Relaxed structures from a DFT study of the reaction OH* + MeSO3H → O3SMe* + H2O (surface group's replacement) on hydroxylated rutile SnO2(110), with 4.7 terminal OH and 4.7 bridging OH per nm²

They can include metastable forms and reference structures, such as a clean host or a free molecule. Learned potentials proposed many of the starting structures, and made any amorphous part.

A slab (CH26O110SSn48), relaxed in r2SCAN+rVV10 with the first 90 atoms held:
186
Lattice="11.7086 0 0 4.0184 10.9974 0 0 0 32.5" pbc="T T F"
H 0.828 0.143 6.004
H 3.453 1.976 6.006
H 6.062 3.806 6
H 8.692 5.643 6.003
H 11.317 7.475 6.007
H 13.927 9.304 6.001
O 2.922 1.295 6.444
O 5.537 3.125 6.444
O 8.164 4.962 6.444
O 10.786 6.794 6.445
O 13.402 8.622 6.445
O 4.319 10.459 6.444
H 6.565 1.755 6.693
H 9.187 3.588 6.692
H 11.807 5.422 6.694
H 2.718 7.256 6.695
H 5.341 9.089 6.694
H 7.963 10.921 6.693
O 7.095 1.01 7.107
O 9.716 2.843 7.107
O 12.337 4.676 7.109
O 3.249 6.51 7.108
O 5.871 8.343 7.108
O 8.492 10.176 7.108
O 9.669 0.12 8.24
O 12.29 1.953 8.241
O 3.202 3.786 8.242
O 5.824 5.619 8.24
O 8.445 7.452 8.241
O 11.066 9.284 8.242
Sn 2.659 1.777 8.392
Sn 5.279 3.61 8.392
Sn 7.901 5.443 8.391
Sn 10.522 7.275 8.392
Sn 13.143 9.109 8.392
Sn 4.056 10.942 8.392
Sn 8.5 1.793 8.464
Sn 11.122 3.626 8.466
Sn 2.034 5.459 8.466
Sn 4.655 7.292 8.465
Sn 7.277 9.125 8.466
Sn 9.898 10.958 8.466
O 4.719 1.633 8.638
O 7.339 3.466 8.635
O 9.961 5.299 8.638
O 12.582 7.132 8.639
O 3.494 8.965 8.635
O 6.116 10.798 8.637
O 7.262 0.776 9.745
O 9.883 2.609 9.745
O 12.504 4.442 9.746
O 3.417 6.274 9.745
O 6.038 8.107 9.745
O 8.659 9.94 9.746
O 11.658 0.071 10.449
O 2.571 1.904 10.45
O 5.192 3.738 10.449
O 7.813 5.571 10.449
O 10.434 7.403 10.45
O 13.055 9.236 10.45
Sn 1.314 0.911 11.747
O 5.114 1.058 11.712
Sn 3.936 2.744 11.747
O 7.735 2.891 11.712
Sn 6.556 4.577 11.747
O 10.356 4.724 11.713
Sn 9.178 6.41 11.747
O 12.977 6.557 11.713
Sn 11.799 8.243 11.747
O 3.89 8.39 11.713
Sn 14.42 10.076 11.748
O 6.511 10.223 11.714
Sn 7.173 0.905 11.802
Sn 9.794 2.737 11.802
Sn 12.415 4.57 11.802
Sn 3.328 6.403 11.802
Sn 5.949 8.236 11.802
Sn 8.57 10.069 11.803
O 9.226 0.759 11.857
O 11.847 2.592 11.857
O 2.76 4.425 11.858
O 5.381 6.258 11.858
O 8.002 8.091 11.858
O 10.623 9.924 11.857
O 2.657 1.782 13.054
O 5.278 3.615 13.054
O 7.899 5.448 13.054
O 10.52 7.281 13.055
O 13.141 9.114 13.055
O 4.054 10.947 13.054
O 7.121 0.972 13.849
O 9.744 2.808 13.846
O 12.368 4.642 13.848
O 3.274 6.474 13.849
O 5.897 8.31 13.846
O 8.523 10.143 13.85
O 9.644 0.164 15.047
O 12.263 1.995 15.046
O 3.177 3.833 15.05
O 5.795 5.665 15.039
O 8.416 7.497 15.038
Sn 11.696 0.019 15.102
Sn 2.607 1.854 15.099
Sn 5.23 3.686 15.102
Sn 7.848 5.519 15.102
Sn 4.619 7.343 15.148
Sn 10.468 7.351 15.1
Sn 7.244 9.18 15.147
Sn 13.092 9.184 15.098
O 11.037 9.329 15.051
Sn 5.842 0.013 15.166
O 4.666 1.7 15.187
Sn 8.465 1.845 15.152
O 7.289 3.533 15.188
Sn 11.087 3.679 15.151
O 9.907 5.364 15.191
Sn 13.709 5.515 15.162
O 12.527 7.198 15.188
O 3.444 9.03 15.192
O 6.064 10.863 15.193
O 7.216 0.848 16.449
O 9.834 2.68 16.448
O 12.455 4.51 16.446
O 5.985 8.186 16.442
O 3.364 6.369 16.461
O 8.594 10.011 16.463
O 11.615 0.133 17.165
O 2.523 1.97 17.154
O 5.146 3.821 17.156
O 7.752 5.66 17.157
O 10.371 7.48 17.155
O 13.018 9.298 17.153
O 5.061 1.122 18.224
O 12.921 6.617 18.238
O 7.688 2.952 18.256
O 10.313 4.782 18.257
O 3.866 8.465 18.331
O 6.445 10.265 18.314
Sn 1.286 0.965 18.437
Sn 3.908 2.793 18.432
Sn 9.149 6.451 18.44
Sn 11.765 8.29 18.429
Sn 14.379 10.127 18.438
Sn 7.117 0.979 18.507
Sn 9.745 2.807 18.505
Sn 6.528 4.625 18.45
Sn 12.368 4.641 18.501
Sn 3.275 6.477 18.528
Sn 5.911 8.283 18.485
Sn 8.521 10.145 18.53
O 2.736 4.465 18.647
O 10.6 9.962 18.639
O 9.195 0.799 18.655
O 11.825 2.634 18.653
O 5.352 6.305 18.652
O 7.966 8.13 18.7
O 2.693 1.737 19.789
O 5.308 3.572 19.789
O 7.96 5.382 19.77
O 10.552 7.245 19.789
O 13.172 9.067 19.789
O 4.044 10.964 19.809
H 3.241 0.999 20.207
H 5.841 2.828 20.208
H 8.481 4.645 20.208
H 11.079 6.505 20.212
H 13.691 8.3 20.194
H 4.54 10.259 20.278
O 6.837 1.45 20.449
O 8.345 10.726 20.447
O 9.502 3.275 20.456
O 12.124 5.132 20.45
O 2.9 6.917 20.464
O 5.58 8.759 20.499
H 6.238 0.795 20.843
H 2.302 6.241 20.819
H 8.971 2.6 20.902
H 11.613 4.451 20.909
H 8.022 10.043 21.07
O 6.273 6.72 21.679
S 6.116 8.135 21.813
O 7.258 8.909 22.251
H 3.893 7.962 22.501
C 4.769 8.466 22.905
H 4.621 9.542 22.977
H 5.043 8.057 23.876

A slab (CH26O110SSn48), relaxed in r2SCAN+rVV10 with the first 90 atoms held:
186
Lattice="11.7086 0 0 4.0184 10.9974 0 0 0 32.5" pbc="T T F"
H 0.828 0.143 6.004
H 3.453 1.976 6.006
H 6.062 3.806 6
H 8.692 5.643 6.003
H 11.317 7.475 6.007
H 13.927 9.304 6.001
O 2.922 1.295 6.444
O 5.537 3.125 6.444
O 8.164 4.962 6.444
O 10.786 6.794 6.445
O 13.402 8.622 6.445
O 4.319 10.459 6.444
H 6.565 1.755 6.693
H 9.187 3.588 6.692
H 11.807 5.422 6.694
H 2.718 7.256 6.695
H 5.341 9.089 6.694
H 7.963 10.921 6.693
O 7.095 1.01 7.107
O 9.716 2.843 7.107
O 12.337 4.676 7.109
O 3.249 6.51 7.108
O 5.871 8.343 7.108
O 8.492 10.176 7.108
O 9.669 0.12 8.24
O 12.29 1.953 8.241
O 3.202 3.786 8.242
O 5.824 5.619 8.24
O 8.445 7.452 8.241
O 11.066 9.284 8.242
Sn 2.659 1.777 8.392
Sn 5.279 3.61 8.392
Sn 7.901 5.443 8.391
Sn 10.522 7.275 8.392
Sn 13.143 9.109 8.392
Sn 4.056 10.942 8.392
Sn 8.5 1.793 8.464
Sn 11.122 3.626 8.466
Sn 2.034 5.459 8.466
Sn 4.655 7.292 8.465
Sn 7.277 9.125 8.466
Sn 9.898 10.958 8.466
O 4.719 1.633 8.638
O 7.339 3.466 8.635
O 9.961 5.299 8.638
O 12.582 7.132 8.639
O 3.494 8.965 8.635
O 6.116 10.798 8.637
O 7.262 0.776 9.745
O 9.883 2.609 9.745
O 12.504 4.442 9.746
O 3.417 6.274 9.745
O 6.038 8.107 9.745
O 8.659 9.94 9.746
O 11.658 0.071 10.449
O 2.571 1.904 10.45
O 5.192 3.738 10.449
O 7.813 5.571 10.449
O 10.434 7.403 10.45
O 13.055 9.236 10.45
Sn 1.314 0.911 11.747
O 5.114 1.058 11.712
Sn 3.936 2.744 11.747
O 7.735 2.891 11.712
Sn 6.556 4.577 11.747
O 10.356 4.724 11.713
Sn 9.178 6.41 11.747
O 12.977 6.557 11.713
Sn 11.799 8.243 11.747
O 3.89 8.39 11.713
Sn 14.42 10.076 11.748
O 6.511 10.223 11.714
Sn 7.173 0.905 11.802
Sn 9.794 2.737 11.802
Sn 12.415 4.57 11.802
Sn 3.328 6.403 11.802
Sn 5.949 8.236 11.802
Sn 8.57 10.069 11.803
O 9.226 0.759 11.857
O 11.847 2.592 11.857
O 2.76 4.425 11.858
O 5.381 6.258 11.858
O 8.002 8.091 11.858
O 10.623 9.924 11.857
O 2.657 1.782 13.054
O 5.278 3.615 13.054
O 7.899 5.448 13.054
O 10.52 7.281 13.055
O 13.141 9.114 13.055
O 4.054 10.947 13.054
O 7.121 0.973 13.847
O 9.747 2.81 13.846
O 5.897 8.308 13.844
O 8.524 10.143 13.848
O 12.368 4.64 13.851
O 3.275 6.47 13.85
O 9.645 0.162 15.049
O 12.265 1.996 15.049
O 5.795 5.665 15.043
O 8.419 7.497 15.038
Sn 11.696 0.02 15.104
Sn 8.467 1.845 15.146
Sn 2.608 1.851 15.102
Sn 5.228 3.685 15.098
O 3.174 3.83 15.052
Sn 7.85 5.52 15.099
Sn 4.617 7.343 15.147
Sn 10.472 7.349 15.102
Sn 7.246 9.178 15.141
Sn 13.092 9.183 15.1
O 11.037 9.329 15.05
Sn 5.843 0.013 15.165
O 4.666 1.699 15.182
O 7.288 3.533 15.191
Sn 11.089 3.68 15.158
O 9.907 5.363 15.186
Sn 13.707 5.511 15.166
O 12.53 7.196 15.188
O 3.445 9.031 15.19
O 6.063 10.86 15.196
O 7.218 0.848 16.445
O 9.837 2.671 16.442
O 5.992 8.184 16.436
O 12.451 4.52 16.461
O 3.362 6.367 16.462
O 8.586 10.02 16.461
O 5.134 3.819 17.149
O 11.62 0.136 17.171
O 2.525 1.958 17.16
O 7.755 5.663 17.155
O 10.383 7.473 17.156
O 13.02 9.286 17.154
O 5.064 1.132 18.212
O 7.69 2.951 18.242
O 10.291 4.776 18.229
O 12.932 6.617 18.287
O 3.888 8.476 18.291
Sn 1.284 0.965 18.449
Sn 3.903 2.797 18.438
Sn 6.529 4.614 18.418
Sn 9.151 6.453 18.444
Sn 11.764 8.287 18.444
Sn 14.381 10.119 18.434
O 6.443 10.26 18.376
Sn 7.119 0.978 18.501
Sn 9.746 2.802 18.496
Sn 12.358 4.644 18.529
Sn 3.272 6.474 18.523
Sn 5.922 8.278 18.475
Sn 8.529 10.153 18.525
O 9.195 0.797 18.647
O 11.821 2.631 18.647
O 10.605 9.964 18.629
O 2.73 4.467 18.651
O 5.361 6.292 18.662
O 7.973 8.134 18.662
O 2.693 1.742 19.797
O 5.32 3.577 19.787
O 7.924 5.396 19.793
O 10.549 7.234 19.79
O 13.173 9.071 19.789
O 4.021 10.983 19.813
H 3.236 1.013 20.227
H 5.854 2.821 20.19
H 8.459 4.647 20.2
H 11.072 6.474 20.21
H 13.69 8.303 20.199
O 6.833 1.464 20.439
O 9.482 3.294 20.442
O 11.986 5.095 20.449
O 2.965 6.971 20.449
H 4.461 10.343 20.402
O 8.394 10.746 20.44
O 5.507 8.51 20.533
H 6.227 0.81 20.827
H 11.412 4.418 20.837
H 3.776 7.403 20.753
H 8.991 2.603 20.907
H 8.179 9.999 21.035
H 6.29 6.024 21.599
O 7.659 8.456 21.723
S 6.228 8.353 21.898
C 5.883 6.685 22.362
H 4.808 6.55 22.472
O 5.587 9.251 22.811
H 6.383 6.521 23.314

A slab (CH26O110SSn48), relaxed in r2SCAN+rVV10 with the first 90 atoms held:
186
Lattice="11.7086 0 0 4.0184 10.9974 0 0 0 32.5" pbc="T T F"
H 0.828 0.143 6.003
H 3.453 1.976 6.006
H 6.062 3.806 6
H 8.692 5.643 6.003
H 11.317 7.475 6.007
H 13.927 9.304 6.001
O 2.922 1.295 6.444
O 5.537 3.125 6.444
O 8.164 4.962 6.444
O 10.786 6.794 6.445
O 13.402 8.622 6.445
O 4.319 10.459 6.444
H 6.565 1.755 6.693
H 9.187 3.588 6.692
H 11.807 5.422 6.694
H 2.718 7.256 6.695
H 5.341 9.089 6.694
H 7.963 10.921 6.693
O 7.095 1.01 7.107
O 9.716 2.843 7.107
O 12.337 4.676 7.109
O 3.249 6.51 7.108
O 5.871 8.343 7.108
O 8.492 10.176 7.108
O 9.669 0.12 8.24
O 12.29 1.953 8.241
O 3.202 3.786 8.242
O 5.824 5.618 8.24
O 8.445 7.452 8.241
O 11.066 9.284 8.242
Sn 2.659 1.777 8.392
Sn 5.279 3.61 8.392
Sn 7.901 5.443 8.391
Sn 10.522 7.275 8.392
Sn 13.143 9.109 8.392
Sn 4.056 10.942 8.392
Sn 8.5 1.793 8.464
Sn 11.122 3.626 8.466
Sn 2.034 5.459 8.466
Sn 4.655 7.292 8.465
Sn 7.277 9.125 8.466
Sn 9.898 10.958 8.466
O 4.719 1.633 8.638
O 7.339 3.466 8.635
O 9.961 5.299 8.638
O 12.582 7.132 8.638
O 3.494 8.965 8.635
O 6.116 10.798 8.637
O 7.262 0.776 9.745
O 9.883 2.609 9.745
O 12.504 4.442 9.746
O 3.417 6.274 9.746
O 6.038 8.107 9.745
O 8.659 9.94 9.746
O 11.658 0.071 10.449
O 5.192 3.738 10.449
O 7.813 5.57 10.449
O 2.571 1.904 10.45
O 10.434 7.403 10.45
O 13.056 9.236 10.45
Sn 1.314 0.911 11.747
O 5.114 1.058 11.712
Sn 3.936 2.744 11.747
O 7.735 2.891 11.712
Sn 6.556 4.577 11.747
O 10.356 4.724 11.713
Sn 9.178 6.41 11.747
O 12.977 6.557 11.713
Sn 11.799 8.243 11.747
O 3.89 8.39 11.713
Sn 14.42 10.076 11.748
O 6.511 10.223 11.714
Sn 7.173 0.904 11.802
Sn 9.794 2.737 11.802
Sn 12.415 4.57 11.802
Sn 3.328 6.403 11.802
Sn 5.949 8.236 11.802
Sn 8.57 10.069 11.802
O 9.226 0.759 11.857
O 11.847 2.592 11.857
O 2.76 4.425 11.858
O 5.381 6.258 11.858
O 8.002 8.091 11.858
O 10.623 9.924 11.857
O 2.657 1.782 13.054
O 5.278 3.615 13.054
O 7.899 5.448 13.054
O 10.52 7.28 13.054
O 13.141 9.114 13.054
O 4.054 10.947 13.054
O 7.123 0.969 13.848
O 9.746 2.805 13.845
O 12.371 4.64 13.846
O 3.28 6.468 13.848
O 5.901 8.303 13.846
O 8.528 10.137 13.849
O 12.264 1.992 15.049
O 5.798 5.663 15.049
O 8.418 7.495 15.046
Sn 11.699 0.015 15.106
O 9.647 0.162 15.052
Sn 2.607 1.849 15.102
Sn 5.231 3.681 15.097
Sn 11.089 3.676 15.148
O 3.175 3.83 15.06
Sn 7.852 5.515 15.098
Sn 4.621 7.34 15.149
Sn 10.473 7.348 15.099
Sn 7.247 9.176 15.145
Sn 13.096 9.183 15.101
O 11.039 9.328 15.062
Sn 5.841 0.012 15.167
O 4.665 1.696 15.177
Sn 8.467 1.843 15.151
O 7.29 3.53 15.183
O 9.91 5.362 15.184
Sn 13.711 5.515 15.162
O 12.531 7.198 15.18
O 3.447 9.027 15.186
O 6.066 10.858 15.188
O 7.213 0.85 16.445
O 9.836 2.68 16.446
O 12.451 4.517 16.443
O 5.977 8.203 16.445
O 3.357 6.383 16.463
O 8.579 10.025 16.466
O 5.149 3.794 17.146
O 11.637 0.107 17.169
O 2.528 1.935 17.161
O 7.767 5.646 17.152
O 10.39 7.464 17.152
O 13.044 9.283 17.16
O 5.063 1.115 18.222
O 12.929 6.614 18.245
O 7.696 2.95 18.252
O 10.31 4.778 18.268
Sn 3.908 2.784 18.428
Sn 6.532 4.609 18.424
Sn 9.155 6.447 18.434
Sn 11.773 8.286 18.428
O 3.889 8.461 18.411
O 6.439 10.241 18.436
Sn 1.281 0.958 18.461
Sn 7.119 0.977 18.501
Sn 9.754 2.795 18.506
Sn 12.37 4.641 18.496
Sn 3.281 6.468 18.534
Sn 5.928 8.259 18.487
Sn 8.532 10.139 18.537
Sn 14.39 10.125 18.458
O 9.184 0.794 18.63
O 11.833 2.645 18.631
O 2.737 4.454 18.629
O 5.353 6.275 18.59
O 7.993 8.127 18.64
O 10.611 9.957 18.626
O 11.666 0.061 19.778
O 2.698 1.746 19.8
O 5.315 3.569 19.783
O 7.931 5.401 19.788
O 10.554 7.242 19.79
O 13.171 9.062 19.799
H 3.247 1.019 20.225
H 5.849 2.817 20.191
H 8.459 4.656 20.201
H 11.082 6.504 20.212
H 13.688 8.311 20.219
O 6.833 1.452 20.443
O 12.136 5.13 20.45
O 9.495 3.277 20.452
O 2.909 6.852 20.48
O 8.411 10.739 20.454
O 5.873 8.111 20.552
H 4.316 10.591 20.601
H 6.221 0.8 20.824
H 2.264 6.196 20.792
H 8.981 2.592 20.902
H 11.637 4.443 20.913
H 8.078 10.091 21.105
S 5.822 8.798 21.889
O 4.861 9.895 21.876
O 7.146 9.146 22.348
H 4.225 7.219 22.494
C 5.17 7.541 22.929
H 5.887 6.723 22.952
H 5.036 7.971 23.919

A slab (CH26O110SSn48), relaxed in r2SCAN+rVV10 with the first 90 atoms held:
186
Lattice="11.7086 0 0 4.0184 10.9974 0 0 0 32.5" pbc="T T F"
H 0.828 0.143 6.003
H 3.453 1.976 6.006
H 6.062 3.806 6
H 8.692 5.643 6.003
H 11.317 7.475 6.007
H 13.927 9.304 6.001
O 2.922 1.295 6.444
O 5.537 3.125 6.444
O 8.164 4.962 6.444
O 10.786 6.794 6.445
O 13.402 8.622 6.445
O 4.319 10.459 6.444
H 6.565 1.755 6.693
H 9.187 3.588 6.692
H 11.807 5.422 6.694
H 2.718 7.256 6.695
H 5.341 9.089 6.694
H 7.963 10.921 6.693
O 7.095 1.01 7.107
O 9.716 2.843 7.107
O 12.337 4.676 7.109
O 3.249 6.51 7.108
O 5.871 8.343 7.108
O 8.492 10.176 7.108
O 9.669 0.12 8.24
O 12.29 1.953 8.241
O 3.202 3.786 8.242
O 5.824 5.618 8.24
O 8.445 7.452 8.241
O 11.066 9.284 8.242
Sn 2.659 1.777 8.392
Sn 5.279 3.61 8.392
Sn 7.901 5.443 8.391
Sn 10.522 7.275 8.392
Sn 13.143 9.109 8.392
Sn 4.056 10.942 8.392
Sn 8.5 1.793 8.464
Sn 11.122 3.626 8.466
Sn 2.034 5.459 8.466
Sn 4.655 7.292 8.465
Sn 7.277 9.125 8.466
Sn 9.898 10.958 8.466
O 4.719 1.633 8.638
O 7.339 3.466 8.635
O 9.961 5.299 8.638
O 12.582 7.132 8.638
O 3.494 8.965 8.635
O 6.116 10.798 8.637
O 7.262 0.776 9.745
O 9.883 2.609 9.745
O 12.504 4.442 9.746
O 3.417 6.274 9.746
O 6.038 8.107 9.745
O 8.659 9.94 9.746
O 11.658 0.071 10.449
O 5.192 3.738 10.449
O 7.813 5.57 10.449
O 2.571 1.904 10.45
O 10.434 7.403 10.45
O 13.056 9.236 10.45
Sn 1.314 0.911 11.747
O 5.114 1.058 11.712
Sn 3.936 2.744 11.747
O 7.735 2.891 11.712
Sn 6.556 4.577 11.747
O 10.356 4.724 11.713
Sn 9.178 6.41 11.747
O 12.977 6.557 11.713
Sn 11.799 8.243 11.747
O 3.89 8.39 11.713
Sn 14.42 10.076 11.748
O 6.511 10.223 11.714
Sn 7.173 0.904 11.802
Sn 9.794 2.737 11.802
Sn 12.415 4.57 11.802
Sn 3.328 6.403 11.802
Sn 5.949 8.236 11.802
Sn 8.57 10.069 11.802
O 9.226 0.759 11.857
O 11.847 2.592 11.857
O 2.76 4.425 11.858
O 5.381 6.258 11.858
O 8.002 8.091 11.858
O 10.623 9.924 11.857
O 2.657 1.782 13.054
O 5.278 3.615 13.054
O 7.899 5.448 13.054
O 10.52 7.28 13.054
O 13.141 9.114 13.054
O 4.054 10.947 13.054
O 12.366 4.634 13.849
O 3.275 6.47 13.847
O 5.899 8.307 13.843
O 8.529 10.142 13.848
O 7.129 0.971 13.851
O 9.747 2.804 13.851
O 5.798 5.664 15.044
O 8.415 7.495 15.043
Sn 11.697 0.016 15.101
O 9.645 0.16 15.054
Sn 2.609 1.853 15.097
O 12.264 1.993 15.054
Sn 5.232 3.684 15.099
O 3.178 3.834 15.054
Sn 7.853 5.513 15.1
Sn 4.618 7.339 15.141
Sn 10.469 7.35 15.1
Sn 7.248 9.18 15.138
Sn 13.093 9.18 15.098
O 11.038 9.33 15.057
Sn 5.846 0.017 15.167
O 4.668 1.699 15.176
Sn 8.472 1.845 15.164
O 7.289 3.531 15.19
Sn 11.084 3.674 15.166
O 9.909 5.365 15.186
Sn 13.706 5.512 15.159
O 12.527 7.196 15.18
O 3.446 9.026 15.187
O 6.066 10.86 15.186
O 12.45 4.526 16.447
O 5.985 8.187 16.434
O 7.206 0.865 16.457
O 9.826 2.686 16.468
O 3.36 6.375 16.46
O 8.59 10.015 16.46
O 2.545 1.951 17.148
O 11.628 0.11 17.162
O 5.152 3.81 17.154
O 7.765 5.639 17.156
O 10.371 7.477 17.157
O 13.026 9.273 17.152
O 5.064 1.124 18.223
O 7.709 2.965 18.332
O 10.297 4.779 18.268
O 12.92 6.617 18.251
O 6.444 10.259 18.339
Sn 1.288 0.967 18.428
Sn 3.908 2.793 18.434
Sn 6.527 4.618 18.439
Sn 9.151 6.446 18.439
Sn 11.761 8.287 18.434
O 3.872 8.464 18.361
Sn 14.375 10.124 18.433
Sn 7.121 0.981 18.518
Sn 12.362 4.64 18.502
Sn 3.27 6.474 18.527
Sn 5.913 8.282 18.463
Sn 8.525 10.15 18.525
O 9.181 0.775 18.608
O 11.855 2.638 18.576
Sn 9.763 2.794 18.555
O 2.735 4.464 18.64
O 10.6 9.959 18.639
O 5.347 6.306 18.652
O 7.968 8.138 18.702
O 2.691 1.739 19.787
O 5.306 3.577 19.792
O 7.899 5.446 19.766
O 10.546 7.239 19.796
O 13.171 9.064 19.793
O 4.038 10.973 19.8
H 3.239 1.006 20.209
H 5.842 2.827 20.203
H 11.07 6.487 20.208
H 13.685 8.304 20.203
H 4.52 10.29 20.302
O 8.36 10.738 20.445
O 6.805 1.444 20.455
O 9.86 2.99 20.52
O 12.092 5.105 20.451
H 7.488 5.964 20.509
O 2.911 6.883 20.475
O 5.625 8.689 20.53
H 6.19 0.792 20.828
H 2.293 6.214 20.812
H 9.055 2.676 20.947
H 11.527 4.428 20.86
H 8.054 10.063 21.08
O 6.571 6.701 21.609
S 6.226 8.096 21.803
O 7.278 8.951 22.297
H 4.053 7.585 22.459
C 4.866 8.146 22.917
H 4.594 9.187 23.079
H 5.196 7.689 23.847
